Relaxed structures from a DFT study of the reaction O-ZnEt* + H2O → O-Zn(OH)* + C2H6 (co-reactant's ligand exchange; following O-H* + ZnEt2 → O-ZnEt* + C2H6; the grafted Zn is bonded to one O and two OH of the surface) on hydroxylated β-Ga2O3(010), with 5.8 terminal OH and 5.8 bridging OH per nm²

They can include metastable forms and reference structures, such as a clean host or a free molecule. Learned potentials proposed many of the starting structures, and made any amorphous part.

A slab (C2Ga48H36O88Zn), relaxed in r2SCAN+rVV10 with the first 64 atoms held:
175
Lattice="11.595 0 0 -2.9132 11.8541 0 0 0 27.5" pbc="T T F"
H 0.086 2.013 6
H 5.876 2.017 6.003
H 3.481 5.823 6.08
H 9.279 5.826 6.08
H 0.776 6.104 6.14
H 6.575 6.106 6.142
H 3.143 9.469 6.338
H 8.938 9.467 6.337
O 2.661 6.245 6.365
O 8.458 6.245 6.366
O -0.102 5.953 6.536
O 5.697 5.956 6.537
O 2.764 10.25 6.752
O 8.56 10.249 6.751
O -0.211 1.915 6.909
O 5.583 1.913 6.912
H -0.789 7.461 7.334
H 5.008 7.463 7.335
H 4.661 0.448 7.402
H 10.461 0.448 7.402
H -1.98 11.414 7.382
H 3.818 11.414 7.382
H 4.384 3.201 7.571
H 10.173 3.206 7.567
Ga 0.117 4.928 8.009
Ga 5.914 4.929 8.009
Ga 2.827 6.977 7.999
Ga 8.624 6.977 8
O 1.466 0.061 8.066
O 7.263 0.061 8.067
O -1.32 7.886 8.054
O 4.477 7.888 8.054
O 1.3 11.826 8.139
O 7.098 11.827 8.137
O 1.547 3.789 8.156
O 7.344 3.789 8.156
O 4.306 3.982 8.152
O 10.102 3.982 8.155
O 1.374 8.075 8.207
O 7.172 8.075 8.207
Ga 1.709 9.922 8.244
Ga 7.506 9.922 8.243
Ga 1.116 1.959 8.26
Ga 6.912 1.959 8.261
Ga 2.921 4.041 9.534
Ga 8.717 4.042 9.535
Ga 4.236 1.048 9.645
Ga 10.034 1.049 9.644
O 2.686 2.036 9.598
O 8.483 2.036 9.598
O 0.06 5.902 9.586
O 5.857 5.903 9.587
O 2.857 5.961 9.554
O 8.654 5.961 9.555
Ga -0.029 7.827 9.558
Ga 5.768 7.827 9.558
O 0.17 9.835 9.603
O 5.967 9.835 9.604
Ga -1.381 10.825 9.586
Ga 4.416 10.825 9.586
O 2.834 9.941 9.747
O 8.632 9.941 9.747
O 0.026 1.931 9.768
O 5.823 1.93 9.769
O 4.151 3.98 11.048
O -1.291 7.877 11.044
O 4.507 7.885 11.042
O 7.34 3.846 11.131
O 1.541 3.851 11.132
O 9.951 3.977 11.051
Ga -0.036 4.846 11.078
Ga 5.765 4.838 11.069
Ga 2.902 7.005 11.071
Ga 8.694 7 11.074
O 1.33 8.011 11.146
O 7.127 8.016 11.137
O 4.272 0.044 11.186
O 10.076 0.048 11.186
Ga 1.329 1.872 11.213
Ga 7.127 1.87 11.221
Ga 1.551 9.989 11.215
Ga 7.344 9.992 11.208
O -1.402 11.817 11.153
O 4.394 11.814 11.156
Ga 2.983 4.05 12.559
Ga 8.785 4.042 12.568
O 0.043 5.892 12.595
O 5.843 5.903 12.569
O 2.817 5.967 12.592
O 8.625 5.96 12.587
Ga -0.132 7.811 12.572
Ga 5.676 7.822 12.568
O 5.886 9.813 12.647
Ga 4.355 1.062 12.727
Ga 10.148 1.063 12.729
O 0.167 1.931 12.742
O 5.972 1.909 12.744
O 2.776 2.058 12.653
O 8.573 2.053 12.653
O 0.097 9.795 12.651
O 8.502 9.946 12.74
Ga -1.475 10.803 12.698
Ga 4.316 10.822 12.716
O 2.706 9.946 12.754
O 4.288 4.005 14.003
O 10.084 3.956 14.027
O -1.405 7.865 14.037
O 4.382 7.854 14.023
O 7.407 3.878 14.143
Ga 0.062 4.856 14.109
Ga 5.878 4.895 14.088
Ga 2.806 6.957 14.139
Ga 8.598 6.962 14.144
O 7.031 7.957 14.142
Ga 1.421 1.898 14.222
O 1.644 3.913 14.152
O 1.25 7.943 14.187
Ga 1.443 9.967 14.239
Ga 7.232 9.962 14.22
O -1.427 11.824 14.242
O 4.267 0.039 14.254
O 10.08 0.046 14.264
Ga 7.221 1.897 14.262
O 4.375 11.832 14.272
Ga 3.197 3.997 15.51
Ga 8.94 4.063 15.515
Ga -0.269 7.836 15.523
Ga 5.508 7.851 15.529
O 2.772 2.161 15.632
O 8.617 2.198 15.642
O 0.072 5.914 15.633
O 5.889 5.95 15.61
O 8.641 5.91 15.602
O 0.041 9.707 15.597
O 5.849 9.701 15.596
O 0.087 2.018 15.709
O 5.837 1.953 15.665
O 2.842 5.889 15.68
O 8.547 9.843 15.712
Ga 4.213 1.034 15.814
Ga 10.046 1.067 15.814
O 2.741 9.916 15.75
Ga -1.422 10.791 15.779
Ga 4.403 10.807 15.818
H 5.763 2.744 16.232
H 5.435 5.47 16.342
H -0.412 5.483 16.366
H 3.375 6.398 16.362
H 0.643 1.754 16.463
H 8.01 10.182 16.457
H 2.204 10.317 16.473
O 4.519 4.031 16.865
O 4.435 7.521 17.011
O 9.832 4.432 17.169
O -1.09 7.622 17.19
O 4.379 0.008 17.291
O 10.261 0.067 17.307
O -1.402 11.714 17.337
O 4.589 11.541 17.449
Zn 8.856 6.373 17.483
H 4.09 8.297 17.459
H 6.71 0.159 17.728
H -1.124 8.42 17.725
H -2.295 11.73 17.719
H 0.594 11.736 17.697
H 6.468 11.749 17.69
H 9.952 3.726 17.811
H 4.224 4.014 17.778
H 6.946 8.8 18.048
H 6.745 6.432 18.878
C 7.706 6.951 18.948
C 7.466 8.466 18.952
H 8.399 9.035 19.01
H 6.849 8.787 19.799
H 8.149 6.642 19.9

A slab (C2Ga48H36O88Zn), relaxed in r2SCAN+rVV10 with the first 64 atoms held:
175
Lattice="11.595 0 0 -2.9132 11.8541 0 0 0 27.5" pbc="T T F"
H 0.086 2.013 6
H 5.876 2.017 6.003
H 3.481 5.823 6.08
H 9.279 5.826 6.08
H 0.776 6.104 6.14
H 6.575 6.106 6.142
H 3.143 9.469 6.338
H 8.938 9.467 6.337
O 2.661 6.245 6.365
O 8.458 6.245 6.366
O -0.102 5.953 6.536
O 5.697 5.956 6.537
O 2.764 10.25 6.752
O 8.56 10.249 6.751
O -0.211 1.915 6.909
O 5.583 1.913 6.912
H -0.789 7.461 7.334
H 5.008 7.463 7.335
H 4.661 0.448 7.402
H 10.461 0.448 7.402
H -1.98 11.414 7.382
H 3.818 11.414 7.382
H 4.384 3.201 7.571
H 10.173 3.206 7.567
Ga 0.117 4.928 8.009
Ga 5.914 4.929 8.009
Ga 2.827 6.977 7.999
Ga 8.624 6.977 8
O 1.466 0.061 8.066
O 7.263 0.061 8.067
O -1.32 7.886 8.054
O 4.477 7.888 8.054
O 1.3 11.826 8.139
O 7.098 11.827 8.137
O 1.547 3.789 8.156
O 7.344 3.789 8.156
O 4.306 3.982 8.152
O 10.102 3.982 8.155
O 1.374 8.075 8.207
O 7.172 8.075 8.207
Ga 1.709 9.922 8.244
Ga 7.506 9.922 8.243
Ga 1.116 1.959 8.26
Ga 6.912 1.959 8.261
Ga 2.921 4.041 9.534
Ga 8.717 4.042 9.535
Ga 4.236 1.048 9.645
Ga 10.034 1.049 9.644
O 2.686 2.036 9.598
O 8.483 2.036 9.598
O 0.06 5.902 9.586
O 5.857 5.903 9.587
O 2.857 5.961 9.554
O 8.654 5.961 9.555
Ga -0.029 7.827 9.558
Ga 5.768 7.827 9.558
O 0.17 9.835 9.603
O 5.967 9.835 9.604
Ga -1.381 10.825 9.586
Ga 4.416 10.825 9.586
O 2.834 9.941 9.747
O 8.632 9.941 9.747
O 0.026 1.931 9.768
O 5.823 1.93 9.769
O -1.293 7.882 11.039
O 4.505 7.882 11.043
O 1.543 3.849 11.141
O 7.337 3.847 11.132
O 4.152 3.979 11.052
O 9.946 3.977 11.051
Ga -0.036 4.837 11.07
Ga 5.763 4.847 11.082
Ga 2.899 7.002 11.069
Ga 8.695 7.004 11.071
O 1.329 8.011 11.137
O 7.128 8.014 11.136
O 4.274 0.046 11.186
O 10.073 0.05 11.187
Ga 1.327 1.874 11.223
Ga 7.126 1.871 11.216
Ga 1.546 9.99 11.207
Ga 7.347 9.994 11.213
O -1.399 11.82 11.154
O 4.391 11.816 11.154
Ga 2.999 4.044 12.574
Ga 8.774 4.045 12.565
O 0.047 5.898 12.573
O 5.833 5.897 12.587
O 2.82 5.964 12.592
O 8.614 5.962 12.588
Ga -0.131 7.817 12.564
Ga 5.678 7.814 12.565
O 0.087 9.807 12.644
O 5.893 9.804 12.644
Ga 4.347 1.062 12.726
Ga 10.154 1.06 12.734
O 5.963 1.923 12.745
O 2.774 2.061 12.662
O 8.572 2.051 12.654
O 2.703 9.935 12.738
O 8.505 9.956 12.746
Ga -1.479 10.822 12.711
Ga 4.319 10.801 12.7
O 0.175 1.919 12.752
O 4.28 3.99 14.036
O 10.079 4.001 14.011
O -1.417 7.85 14.018
O 4.388 7.896 14.029
Ga 0.068 4.89 14.094
Ga 5.869 4.899 14.142
Ga 2.81 7.005 14.106
Ga 8.594 6.957 14.131
O 1.231 7.951 14.143
O 7.064 7.975 14.132
Ga 7.216 1.892 14.227
O 1.626 3.906 14.193
O 7.438 3.906 14.152
Ga 1.431 9.959 14.216
Ga 7.24 9.963 14.235
O 4.283 0.034 14.252
O 10.063 0.034 14.261
Ga 1.421 1.893 14.267
O -1.426 11.828 14.268
O 4.373 11.809 14.25
Ga 3.161 4.022 15.53
Ga 8.972 4 15.516
Ga 5.552 7.793 15.507
Ga -0.3 7.85 15.526
O 2.819 2.158 15.626
O 8.563 2.156 15.633
O 0.093 5.95 15.614
O 2.834 5.943 15.629
O 5.871 5.949 15.6
O 0.048 9.699 15.588
O 5.839 9.663 15.618
O 0.032 1.959 15.667
O 5.88 2.003 15.708
O 8.642 5.902 15.674
O 2.743 9.837 15.721
O 8.536 9.906 15.748
Ga 4.257 1.04 15.806
Ga 10.004 1.034 15.822
Ga -1.401 10.802 15.813
Ga 4.385 10.763 15.784
H -0.032 2.741 16.245
H -0.376 5.468 16.337
H 3.316 6.378 16.362
H 9.179 6.403 16.355
H 2.202 10.211 16.449
H 6.438 1.754 16.466
H 7.998 10.309 16.47
O 10.283 4.042 16.877
O -1.348 7.527 17.022
O 3.996 4.243 17.191
O 4.678 7.417 17.172
O 4.454 0.039 17.303
O 4.408 11.713 17.327
O 7.27 11.847 17.286
O -1.21 11.53 17.447
Zn 5.64 5.485 17.482
H -1.719 8.302 17.452
H 0.905 0.133 17.737
H 4.012 3.457 17.744
H 0.654 11.732 17.675
H 3.523 11.728 17.722
H 6.402 11.723 17.701
H 9.962 4.1 17.782
H 4.536 8.124 17.807
H 8.517 6.296 18.544
H 7.342 4.041 18.652
C 6.824 4.965 18.945
C 7.847 6.026 19.364
H 7.361 6.95 19.686
H 6.209 4.681 19.805
H 8.478 5.693 20.196

A slab (C2Ga48H36O88Zn), relaxed in r2SCAN+rVV10 with the first 64 atoms held:
175
Lattice="11.595 0 0 -2.9132 11.8541 0 0 0 27.5" pbc="T T F"
H 0.086 2.013 6
H 5.876 2.017 6.003
H 3.481 5.823 6.08
H 9.279 5.826 6.08
H 0.776 6.104 6.14
H 6.575 6.106 6.142
H 3.143 9.469 6.338
H 8.938 9.467 6.337
O 2.661 6.245 6.365
O 8.458 6.245 6.366
O -0.102 5.953 6.536
O 5.697 5.956 6.537
O 2.764 10.25 6.752
O 8.56 10.249 6.751
O -0.211 1.915 6.909
O 5.583 1.913 6.912
H -0.789 7.461 7.334
H 5.008 7.463 7.335
H 4.661 0.448 7.402
H 10.461 0.448 7.402
H -1.98 11.414 7.382
H 3.818 11.414 7.382
H 4.384 3.201 7.571
H 10.173 3.206 7.567
Ga 0.117 4.928 8.009
Ga 5.914 4.929 8.009
Ga 2.827 6.977 7.999
Ga 8.624 6.977 8
O 1.466 0.061 8.066
O 7.263 0.061 8.067
O -1.32 7.886 8.054
O 4.477 7.888 8.054
O 1.3 11.826 8.139
O 7.098 11.827 8.137
O 1.547 3.789 8.156
O 7.344 3.789 8.156
O 4.306 3.982 8.152
O 10.102 3.982 8.155
O 1.374 8.075 8.207
O 7.172 8.075 8.207
Ga 1.709 9.922 8.244
Ga 7.506 9.922 8.243
Ga 1.116 1.959 8.26
Ga 6.912 1.959 8.261
Ga 2.921 4.041 9.534
Ga 8.717 4.042 9.535
Ga 4.236 1.048 9.645
Ga 10.034 1.049 9.644
O 2.686 2.036 9.598
O 8.483 2.036 9.598
O 0.06 5.902 9.586
O 5.857 5.903 9.587
O 2.857 5.961 9.554
O 8.654 5.961 9.555
Ga -0.029 7.827 9.558
Ga 5.768 7.827 9.558
O 0.17 9.835 9.603
O 5.967 9.835 9.604
Ga -1.381 10.825 9.586
Ga 4.416 10.825 9.586
O 2.834 9.941 9.747
O 8.632 9.941 9.747
O 0.026 1.931 9.768
O 5.823 1.93 9.769
O 4.151 3.98 11.047
O -1.292 7.878 11.044
O 4.507 7.885 11.042
O 7.34 3.846 11.131
O 1.541 3.85 11.132
O 9.951 3.978 11.05
Ga -0.036 4.846 11.077
Ga 5.765 4.838 11.07
Ga 2.902 7.005 11.071
Ga 8.693 7 11.076
O 1.33 8.011 11.146
O 7.127 8.016 11.138
O 4.272 0.044 11.186
O 10.075 0.047 11.186
Ga 1.329 1.872 11.212
Ga 7.126 1.87 11.222
Ga 1.551 9.988 11.216
Ga 7.345 9.991 11.208
O -1.402 11.816 11.153
O 4.394 11.814 11.156
Ga 2.985 4.05 12.559
Ga 8.785 4.042 12.567
O 0.044 5.895 12.593
O 5.843 5.903 12.57
O 2.817 5.966 12.591
O 8.624 5.96 12.589
Ga -0.133 7.813 12.571
Ga 5.676 7.821 12.569
O 5.886 9.812 12.648
Ga 4.356 1.061 12.728
Ga 10.148 1.062 12.727
O 0.168 1.929 12.741
O 5.972 1.909 12.745
O 2.777 2.058 12.652
O 8.574 2.054 12.653
O 0.096 9.795 12.652
O 8.502 9.945 12.74
Ga -1.475 10.803 12.698
Ga 4.317 10.822 12.716
O 2.706 9.946 12.756
O 4.289 4.005 14.003
O 10.088 3.958 14.021
O -1.408 7.863 14.037
O 4.382 7.854 14.023
O 7.41 3.88 14.143
Ga 0.064 4.86 14.106
Ga 5.879 4.893 14.089
Ga 2.806 6.957 14.138
O 7.033 7.955 14.144
Ga 1.423 1.896 14.22
O 1.644 3.912 14.151
Ga 8.596 6.954 14.151
O 1.25 7.945 14.186
Ga 1.445 9.966 14.243
Ga 7.232 9.96 14.22
O -1.423 11.822 14.241
O 4.268 0.038 14.256
O 10.078 0.046 14.262
Ga 7.223 1.9 14.262
O 4.377 11.834 14.271
Ga 3.194 3.998 15.509
Ga 8.953 4.064 15.516
Ga -0.272 7.833 15.521
Ga 5.508 7.85 15.53
O 2.772 2.16 15.628
O 8.62 2.202 15.642
O 0.077 5.92 15.631
O 5.891 5.949 15.612
O 8.649 5.908 15.615
O 0.039 9.701 15.603
O 5.848 9.7 15.596
O 0.091 2.013 15.707
O 5.84 1.953 15.667
O 2.842 5.891 15.679
O 8.541 9.854 15.721
Ga 4.214 1.037 15.814
Ga 10.048 1.069 15.81
O 2.741 9.919 15.756
Ga -1.421 10.79 15.778
Ga 4.404 10.809 15.817
H 5.773 2.74 16.239
H 5.431 5.467 16.339
H -0.4 5.467 16.36
H 3.379 6.399 16.358
H 7.999 10.226 16.449
H 0.649 1.745 16.459
H 2.205 10.33 16.475
O 4.512 4.028 16.861
O 4.433 7.521 17.01
O 9.918 4.412 17.131
O -1.114 7.628 17.189
O 4.381 0.005 17.287
O 10.261 0.061 17.301
O -1.397 11.721 17.333
H 4.056 8.298 17.431
O 4.599 11.551 17.444
Zn 8.91 6.357 17.509
H 6.731 0.19 17.718
H -1.119 8.417 17.738
H -2.287 11.738 17.719
H 0.597 11.737 17.696
H 6.464 11.753 17.681
H 10.048 3.702 17.766
H 4.23 4.054 17.779
H 6.578 4.609 18.354
H 6.847 7.113 18.748
C 7.648 6.406 18.991
C 7.046 5.021 19.252
H 7.807 4.302 19.567
H 8.124 6.785 19.901
H 6.278 5.039 20.034

A slab (C2Ga48H36O88Zn), relaxed in r2SCAN+rVV10 with the first 64 atoms held:
175
Lattice="11.595 0 0 -2.9132 11.8541 0 0 0 27.5" pbc="T T F"
H 0.086 2.013 6
H 5.876 2.017 6.003
H 3.481 5.823 6.08
H 9.279 5.826 6.08
H 0.776 6.104 6.14
H 6.575 6.106 6.142
H 3.143 9.469 6.338
H 8.938 9.467 6.337
O 2.661 6.245 6.366
O 8.458 6.245 6.366
O -0.102 5.953 6.536
O 5.697 5.956 6.538
O 2.764 10.25 6.752
O 8.56 10.249 6.75
O -0.211 1.915 6.909
O 5.583 1.913 6.912
H -0.789 7.461 7.334
H 5.008 7.463 7.335
H 4.661 0.448 7.402
H 10.461 0.448 7.402
H -1.98 11.414 7.382
H 3.818 11.414 7.382
H 4.384 3.201 7.571
H 10.173 3.206 7.567
Ga 0.117 4.928 8.009
Ga 5.914 4.929 8.009
Ga 2.827 6.977 7.999
Ga 8.624 6.977 8
O 1.466 0.061 8.066
O 7.262 0.062 8.067
O -1.32 7.886 8.054
O 4.476 7.888 8.054
O 1.3 11.826 8.138
O 7.098 11.827 8.137
O 1.547 3.789 8.156
O 7.344 3.789 8.156
O 4.306 3.982 8.152
O 10.102 3.982 8.155
O 1.374 8.075 8.206
O 7.172 8.075 8.206
Ga 1.709 9.922 8.244
Ga 7.506 9.922 8.244
Ga 1.116 1.959 8.26
Ga 6.912 1.959 8.261
Ga 2.921 4.041 9.534
Ga 8.717 4.042 9.535
Ga 4.236 1.048 9.644
Ga 10.034 1.049 9.644
O 2.686 2.036 9.598
O 8.483 2.036 9.598
O 0.06 5.902 9.586
O 5.857 5.903 9.587
O 2.857 5.961 9.554
O 8.654 5.961 9.554
Ga -0.03 7.827 9.558
Ga 5.768 7.827 9.558
O 0.17 9.834 9.603
O 5.967 9.835 9.604
Ga -1.381 10.825 9.586
Ga 4.416 10.825 9.586
O 2.834 9.941 9.747
O 8.632 9.941 9.747
O 0.026 1.931 9.768
O 5.823 1.93 9.769
O -1.293 7.882 11.04
O 4.505 7.882 11.042
O 1.544 3.85 11.141
O 7.338 3.847 11.131
O 4.152 3.98 11.052
O 9.946 3.978 11.05
Ga -0.036 4.837 11.071
Ga 5.764 4.848 11.082
Ga 2.898 7.002 11.068
Ga 8.696 7.004 11.071
O 1.329 8.012 11.137
O 7.129 8.014 11.135
O 4.274 0.046 11.186
O 10.073 0.049 11.187
Ga 1.328 1.874 11.223
Ga 7.127 1.87 11.215
Ga 1.547 9.989 11.207
Ga 7.347 9.993 11.214
O -1.399 11.82 11.154
O 4.392 11.815 11.154
Ga 2.999 4.044 12.574
Ga 8.773 4.045 12.564
O 0.048 5.9 12.573
O 5.833 5.897 12.588
O 2.82 5.965 12.592
O 8.614 5.962 12.588
Ga -0.131 7.819 12.566
Ga 5.679 7.813 12.564
O 0.087 9.807 12.645
O 5.894 9.802 12.642
Ga 4.348 1.061 12.726
Ga 10.154 1.06 12.733
O 5.963 1.922 12.744
O 2.775 2.062 12.662
O 8.573 2.051 12.652
O 2.702 9.936 12.739
O 8.506 9.956 12.745
Ga -1.479 10.823 12.711
Ga 4.32 10.801 12.701
O 0.176 1.918 12.752
O 4.281 3.993 14.036
O 10.083 4.002 14.007
O -1.419 7.849 14.02
O 4.387 7.897 14.026
O 7.44 3.906 14.15
Ga 0.071 4.894 14.094
Ga 5.871 4.9 14.145
Ga 2.808 7.006 14.105
Ga 8.594 6.953 14.134
O 1.23 7.952 14.144
O 7.066 7.974 14.133
Ga 7.217 1.89 14.224
O 1.626 3.907 14.193
Ga 1.431 9.958 14.218
Ga 7.243 9.961 14.236
O 4.284 0.034 14.255
O 10.065 0.031 14.258
Ga 1.422 1.894 14.267
O -1.425 11.829 14.268
O 4.372 11.808 14.251
Ga 3.163 4.023 15.53
Ga 8.978 3.997 15.511
Ga 5.551 7.795 15.504
Ga -0.308 7.851 15.531
O 2.82 2.16 15.627
O 8.569 2.153 15.624
O 2.831 5.943 15.627
O 0.092 5.953 15.616
O 5.871 5.952 15.601
O 0.048 9.698 15.593
O 5.84 9.662 15.616
O 0.036 1.955 15.667
O 5.877 2.013 15.699
O 8.644 5.895 15.676
O 2.744 9.838 15.721
Ga 4.258 1.043 15.807
Ga 10.008 1.03 15.818
O 8.539 9.91 15.752
Ga -1.398 10.806 15.815
Ga 4.387 10.764 15.786
H -0.044 2.747 16.232
H -0.37 5.469 16.341
H 3.309 6.38 16.361
H 9.173 6.397 16.363
H 6.426 1.805 16.475
H 2.205 10.206 16.452
H 8 10.317 16.472
O 10.299 4.033 16.865
O -1.362 7.528 17.024
O 3.999 4.246 17.191
O 4.667 7.42 17.167
O 4.463 0.053 17.309
O 4.423 11.697 17.337
O 7.27 11.848 17.287
H -1.745 8.308 17.435
O -1.204 11.54 17.446
Zn 5.631 5.51 17.49
H 0.917 0.158 17.728
H 4.01 3.46 17.745
H 0.663 11.744 17.682
H 3.536 11.742 17.725
H 6.4 11.725 17.698
H 9.98 4.025 17.772
H 4.529 8.127 17.804
H 7.622 3.123 17.904
C 7.151 3.423 18.847
H 7.776 5.5 18.828
H 6.246 2.815 18.939
C 6.845 4.926 18.904
H 7.825 3.097 19.648
H 6.426 5.176 19.882

A slab (C2Ga48H38O89Zn), relaxed in r2SCAN+rVV10 with the first 64 atoms held:
178
Lattice="11.595 0 0 -2.9132 11.8541 0 0 0 27.5" pbc="T T F"
H 0.086 2.013 6
H 5.876 2.017 6.003
H 3.481 5.823 6.08
H 9.279 5.826 6.08
H 0.776 6.104 6.14
H 6.575 6.106 6.142
H 3.143 9.469 6.338
H 8.938 9.467 6.337
O 2.661 6.245 6.366
O 8.458 6.245 6.366
O -0.102 5.953 6.536
O 5.697 5.956 6.538
O 2.764 10.25 6.752
O 8.56 10.249 6.75
O -0.211 1.915 6.909
O 5.583 1.913 6.912
H -0.789 7.461 7.334
H 5.008 7.463 7.335
H 4.661 0.448 7.402
H 10.461 0.448 7.402
H -1.98 11.414 7.382
H 3.818 11.414 7.382
H 4.384 3.201 7.571
H 10.173 3.206 7.567
Ga 0.117 4.928 8.009
Ga 5.914 4.929 8.009
Ga 2.827 6.977 7.999
Ga 8.624 6.977 8
O 1.466 0.061 8.066
O 7.262 0.062 8.067
O -1.32 7.886 8.054
O 4.476 7.888 8.054
O 1.3 11.826 8.138
O 7.098 11.827 8.137
O 1.547 3.789 8.156
O 7.344 3.789 8.156
O 4.306 3.982 8.152
O 10.102 3.982 8.155
O 1.374 8.075 8.206
O 7.172 8.075 8.206
Ga 1.709 9.922 8.244
Ga 7.506 9.922 8.244
Ga 1.116 1.959 8.26
Ga 6.912 1.959 8.261
Ga 2.921 4.041 9.534
Ga 8.717 4.042 9.535
Ga 4.236 1.048 9.644
Ga 10.034 1.049 9.644
O 2.686 2.036 9.598
O 8.483 2.036 9.598
O 0.06 5.902 9.586
O 5.857 5.903 9.587
O 2.857 5.961 9.554
O 8.654 5.961 9.554
Ga -0.03 7.827 9.558
Ga 5.768 7.827 9.558
O 0.17 9.834 9.603
O 5.967 9.835 9.604
Ga -1.381 10.825 9.586
Ga 4.416 10.825 9.586
O 2.834 9.941 9.747
O 8.632 9.941 9.747
O 0.026 1.931 9.768
O 5.823 1.93 9.769
O 9.947 3.973 11.048
O 7.337 3.85 11.115
O 1.541 3.857 11.141
O 4.149 3.987 11.057
Ga -0.042 4.843 11.075
Ga 5.764 4.85 11.082
Ga 2.905 7.003 11.073
Ga 8.701 7.013 11.064
O -1.284 7.885 11.052
O 4.517 7.873 11.065
O 1.333 8.011 11.138
O 7.131 8.013 11.141
O 4.272 0.04 11.182
O 10.072 0.041 11.18
Ga 1.326 1.878 11.22
Ga 7.126 1.87 11.207
Ga 1.549 9.983 11.206
Ga 7.347 9.984 11.213
O -1.399 11.821 11.154
O 4.39 11.813 11.152
O 8.567 2.047 12.633
Ga 8.758 4.045 12.551
Ga 2.985 4.06 12.572
O 0.049 5.905 12.579
O 5.848 5.884 12.598
O 2.827 5.98 12.606
O 8.637 5.963 12.573
Ga -0.114 7.819 12.584
Ga 5.688 7.802 12.607
O 0.092 9.806 12.642
O 5.892 9.796 12.649
Ga 4.336 1.068 12.713
Ga 10.149 1.065 12.714
O 0.168 1.923 12.743
O 5.946 1.93 12.721
O 2.767 2.072 12.659
O 2.716 9.913 12.739
O 8.506 9.961 12.749
Ga -1.476 10.822 12.711
Ga 4.322 10.8 12.695
O 10.072 4.007 13.995
O 7.406 3.869 14.097
O 4.247 4.005 14.055
Ga 0.056 4.911 14.108
Ga 5.844 4.873 14.138
Ga 8.638 6.943 14.123
Ga 2.848 7.024 14.128
O 4.483 7.806 14.128
O -1.396 7.854 14.064
O 7.111 7.975 14.142
O 4.288 0.044 14.239
O 10.05 0.048 14.243
Ga 7.194 1.89 14.201
O 1.6 3.908 14.195
O 1.251 7.953 14.162
Ga 1.439 9.964 14.211
Ga 7.225 9.977 14.223
O 4.356 11.818 14.236
Ga 1.408 1.894 14.256
O -1.431 11.835 14.264
Ga 3.105 4.022 15.533
Ga 8.979 3.974 15.492
O 2.8 2.152 15.621
O 8.544 2.151 15.611
O 8.49 5.826 15.639
O 2.789 5.931 15.632
O 0.003 5.959 15.63
Ga 5.711 7.791 15.643
Ga -0.284 7.874 15.585
O 0.064 9.74 15.559
O 5.826 9.693 15.588
O 0.023 1.961 15.662
O 5.86 2.031 15.685
O 6.007 5.867 15.665
O 2.74 9.852 15.725
Ga 4.25 1.049 15.791
Ga 9.99 1.052 15.796
H 7.46 5.825 15.763
O 8.493 10.028 15.795
Ga -1.385 10.817 15.816
Ga 4.376 10.774 15.773
H -0.036 2.738 16.248
H -0.485 5.48 16.344
H 3.264 6.39 16.363
H 2.197 10.235 16.446
H 7.972 10.594 16.446
H 6.412 1.817 16.457
H 7.886 8.706 16.734
O 10.273 4.016 16.861
O 4.53 7.316 17.122
O 7.333 7.958 17.057
O 3.905 4.221 17.22
H 7.985 7.246 17.164
O -1.184 7.79 17.177
O 10.186 0.001 17.259
O 4.472 0.078 17.304
O 4.437 11.719 17.318
O -1.167 11.535 17.456
Zn 5.448 5.5 17.595
H 3.955 3.409 17.733
H -1.037 8.569 17.721
H 6.401 11.684 17.655
H 0.671 11.762 17.674
H 3.558 11.763 17.723
H 0.966 0.159 17.757
H 7.563 3.205 17.841
H 9.93 4.127 17.752
H 4.401 7.977 17.808
C 7.109 3.437 18.811
H 6.235 2.783 18.899
C 6.737 4.919 18.948
H 7.642 5.536 18.885
H 7.822 3.103 19.574
H 6.334 5.104 19.948
